Relaxed crystal structures

Ag2SeCl6 (R-3), relaxed in r2SCAN+D4:
{"group": "R-3", "cell": {"a": 6.621, "c": 16.785}, "sites": [["Ag", "6c", 0, 0, 0.2934], ["Se", "3a", 0, 0, 0], ["Cl", "18f", 0.0379, 0.3179, 0.0828]]}

AgHg2F3 (C2/m), relaxed in r2SCAN+D4:
{"group": "C2/m", "cell": {"a": 14.686, "b": 3.461, "c": 9.53, "beta": 123.75}, "sites": [["Ag", "4i", 0.1081, 0, 0.1372], ["Hg", "4i", 0.3631, 0, 0.483], ["Hg", "4i", 0.3682, 0, 0.2208], ["F", "4i", 0.0132, 0, 0.2681], ["F", "4i", 0.3057, 0, 0.647], ["F", "4i", 0.3334, 0, -0.0282]]}

AgBiO2 (P21/m), relaxed in r2SCAN+D4:
{"group": "P2_1/m", "cell": {"a": 6.584, "b": 3.524, "c": 6.736, "beta": 116.17}, "sites": [["Ag", "2e", 0.0272, 0.25, 0.1793], ["Bi", "2e", 0.4372, 0.25, 0.7388], ["O", "2e", 0.3753, 0.25, 0.3033], ["O", "2e", 0.6828, 0.25, 0.0795]]}

AgBrF5 (P-1), relaxed in r2SCAN+D4:
{"group": "P-1", "cell": {"a": 5.343, "b": 6, "c": 7.121, "alpha": 92.45, "beta": 100.23, "gamma": 98.24}, "sites": [["Ag", "1a", 0, 0, 0], ["Ag", "1f", 0.5, 0, 0.5], ["Br", "2i", 0.2484, 0.5348, 0.7545], ["F", "2i", 0.2176, 0.4053, 0.9813], ["F", "2i", 0.2776, 0.8408, 0.8851], ["F", "2i", 0.2425, 0.0408, 0.2595], ["F", "2i", 0.2861, 0.6697, 0.507], ["F", "2i", 0.2285, 0.2499, 0.6418]]}

AgGaP2S6 (C2), relaxed in r2SCAN+D4:
{"group": "C2", "cell": {"a": 6.044, "b": 10.476, "c": 6.799, "beta": 106.68}, "sites": [["Ag", "2a", 0, 0, 0], ["Ga", "2a", 0, 0.6658, 0], ["P", "4c", 0.0552, 0.3332, 0.17], ["S", "4c", 0.2167, 0.5033, 0.2526], ["S", "4c", 0.2318, 0.6798, 0.7501], ["S", "4c", 0.243, 0.316, 0.7501]]}

Ag2ICl4 (C2/m), relaxed in r2SCAN+D4:
{"group": "C2/m", "cell": {"a": 18.608, "b": 3.887, "c": 12.587, "beta": 119.74}, "sites": [["Ag", "4i", 0.1015, 0, 0.2743], ["Ag", "4i", 0.3781, 0, 1.0409], ["I", "4i", 0.3049, 0, 0.3362], ["Cl", "4i", 0.0673, 0, 0.8146], ["Cl", "4i", 0.2394, 0, 0.1077], ["Cl", "4i", 0.4101, 0, 0.8603], ["Cl", "4i", 0.3675, 0, 0.5708]]}

Ag2TeBr6 (R-3), relaxed in r2SCAN+D4:
{"group": "R-3", "cell": {"a": 7.038, "c": 18.645}, "sites": [["Ag", "6c", 0, 0, 0.3227], ["Te", "3a", 0, 0, 0], ["Br", "18f", 0.0138, 0.3242, 0.0845]]}

AgAlP2S6 (C2), relaxed in r2SCAN+D4:
{"group": "C2", "cell": {"a": 6.016, "b": 10.427, "c": 6.784, "beta": 106.7}, "sites": [["Ag", "2a", 0, 0, 0], ["Al", "2a", 0, 0.666, 0], ["P", "4c", 0.0552, 0.3333, 0.1689], ["S", "4c", 0.2126, 0.506, 0.2504], ["S", "4c", 0.2266, 0.6805, 0.7524], ["S", "4c", 0.2451, 0.3129, 0.752]]}
